Relaxed surfaces of GaCu3S4 (I-42m)

Miller indices refer to the conventional cell with roughly a = 5.2 Å, c = 10.6 Å. A slab's termination, or an adsorbate's site, needn't be the most stable one. Unless it was free, the lattice is the bulk crystal's, which may come from another functional.

A (110) slab (9 Cu, 3 Ga and 12 S atoms), relaxed in r2SCAN with the first 8 atoms held:
24
Lattice="6.4424 0 0 -2.2261 6.0455 0 0 0 23.3716" pbc="T T F"
Cu 0 0 10.755
S -0.05 2.259 10.755
Ga 2.108 3.023 10.755
S 2.079 5.312 10.755
Cu 3.221 0 12.598
S 3.202 2.26 12.616
Cu -1.113 3.023 12.598
S -1.132 5.283 12.58
S -0.018 2.264 6.879
S 2.086 5.28 6.879
Ga 6.187 0.178 7.528
Cu 1.866 3.192 7.527
Cu -1.052 2.959 8.787
Cu 1.076 6.01 8.787
S 3.245 2.23 8.934
S -1.068 5.238 8.951
S 0.038 2.29 14.411
S 2.081 5.218 14.411
Ga -2.208 6.033 14.491
Cu 2.246 2.927 14.587
Cu 2.936 0.1 15.845
Cu 5.137 3.256 15.845
S 3.352 2.156 16.327
S -1.253 5.367 16.433

A (102) slab (18 Cu, 6 Ga and 24 S atoms), relaxed in r2SCAN:
48
Lattice="5.2118 0 0 0 14.8439 0 0 0 23.4523" pbc="T T F"
S 1.317 3.789 6.848
S 1.272 0.127 6.855
S 1.371 7.53 7.011
S 1.473 11.329 7.071
Ga 2.3 1.95 7.535
Cu 2.316 5.617 7.517
Cu 2.316 9.421 7.505
Cu 2.366 13.22 7.59
Cu 0.086 0.1 8.815
Cu 0.103 3.85 8.782
Cu 0.154 11.273 8.839
S 3.976 5.675 8.947
Ga 0.067 7.563 8.855
S 3.992 1.975 8.991
S 3.968 9.464 8.954
S 3.999 13.084 9.012
S 1.326 3.861 10.727
S 1.286 0.134 10.782
Cu 2.613 1.989 10.812
Cu 2.643 5.706 10.779
S 1.343 7.575 10.78
Cu 2.687 9.419 10.832
S 1.304 11.226 10.815
Ga 2.621 13.107 10.861
Cu 0.007 0.148 12.64
Ga 0.015 3.874 12.591
S 3.91 5.755 12.637
Cu 0.081 7.562 12.62
S 3.892 2.003 12.671
S 3.949 9.406 12.672
Cu 0.037 11.275 12.673
S 3.932 13.12 12.726
S 1.393 3.897 14.44
S 1.386 0.162 14.461
S 1.362 7.517 14.499
S 1.37 11.306 14.505
Cu 2.691 2.037 14.637
Cu 2.76 5.708 14.613
Ga 2.673 9.418 14.597
Cu 2.709 13.131 14.67
Ga 4.906 0.187 15.917
Cu 4.972 3.761 15.862
Cu 4.922 7.56 15.947
Cu 4.922 11.364 15.935
S 4.079 5.652 16.381
S 3.977 9.451 16.441
S 3.878 2.01 16.597
S 3.923 13.192 16.605

A (112) slab (12 Cu, 4 Ga and 16 S atoms), relaxed in r2SCAN with the first 16 atoms held:
32
Lattice="6.4424 0 0 0 7.3706 0 0 0 23.9721" pbc="T T F"
S 0.029 0 10.123
S 3.241 1.824 10.094
S 0.05 3.685 10.093
S 3.241 5.546 10.094
Cu 4.334 0 10.857
Cu 1.113 1.843 10.857
Ga 4.334 3.685 10.857
Cu 1.113 5.528 10.857
S 4.384 0 13.116
S 1.132 1.861 13.117
S 4.363 3.685 13.146
S 1.132 5.51 13.117
Ga 2.226 0 13.879
Cu 5.447 1.843 13.879
Cu 2.226 3.685 13.879
Cu 5.447 5.528 13.879
S 2.186 0 7.086
S 5.389 1.867 7.089
S 5.389 5.504 7.089
S 2.173 3.685 7.275
Ga 0.022 0 7.803
Cu 3.252 1.842 7.807
Cu 0.054 3.685 7.807
Cu 3.252 5.529 7.807
Ga 0.095 3.685 15.949
Cu 3.34 1.886 16.099
Cu 3.34 5.485 16.099
Cu 0.155 0 16.203
S 2.297 0 16.17
S 5.465 1.817 16.309
S 5.465 5.554 16.309
S 2.234 3.685 16.363

A (111) slab (18 Cu, 6 Ga and 24 S atoms), relaxed in r2SCAN with the first 20 atoms held:
48
Lattice="7.3706 0 0 -3.6853 11.1925 0 0 0 24.1484" pbc="T T F"
Cu 1.843 1.888 10.119
Cu 5.528 1.888 10.119
S -1.861 8.72 10.55
S 1.861 8.72 10.55
Ga 0 9.979 10.989
Cu 3.685 9.979 10.989
S 0 5.648 11.41
S 3.685 5.636 11.445
Cu -1.843 6.878 11.859
Cu 1.843 6.878 11.859
S 1.861 2.517 12.29
S 5.51 2.517 12.29
Ga 0 3.776 12.729
Cu 3.685 3.776 12.729
S 0 10.625 13.185
S 3.685 10.637 13.15
Cu 1.843 0.675 13.599
Cu 5.528 0.675 13.599
S -1.824 7.507 14.03
S 1.824 7.507 14.03
S -1.831 9.867 6.923
S 1.831 9.867 6.923
Ga 3.685 10.626 7.813
Cu 0 10.667 7.836
S 3.685 6.813 7.959
S 0 6.84 8.128
Cu -1.835 8.037 8.329
Cu 1.835 8.037 8.329
S 1.823 3.72 8.799
S 5.548 3.72 8.799
Ga 3.685 4.943 9.237
Cu 0 4.956 9.227
S 0 0.667 9.687
S 3.685 0.668 9.669
Ga 3.685 8.757 14.508
Cu 0 8.8 14.635
Cu 1.836 5.512 14.849
Cu 5.535 5.512 14.849
S 0 4.336 14.973
S 3.685 4.385 15.037
Cu 0 2.271 15.642
Ga 3.685 2.264 15.634
S 1.825 1.141 15.952
S 5.545 1.141 15.952
Cu -1.751 10.206 16.551
Cu 1.751 10.206 16.551
S 3.685 9.183 16.724
S 0 9.003 16.846
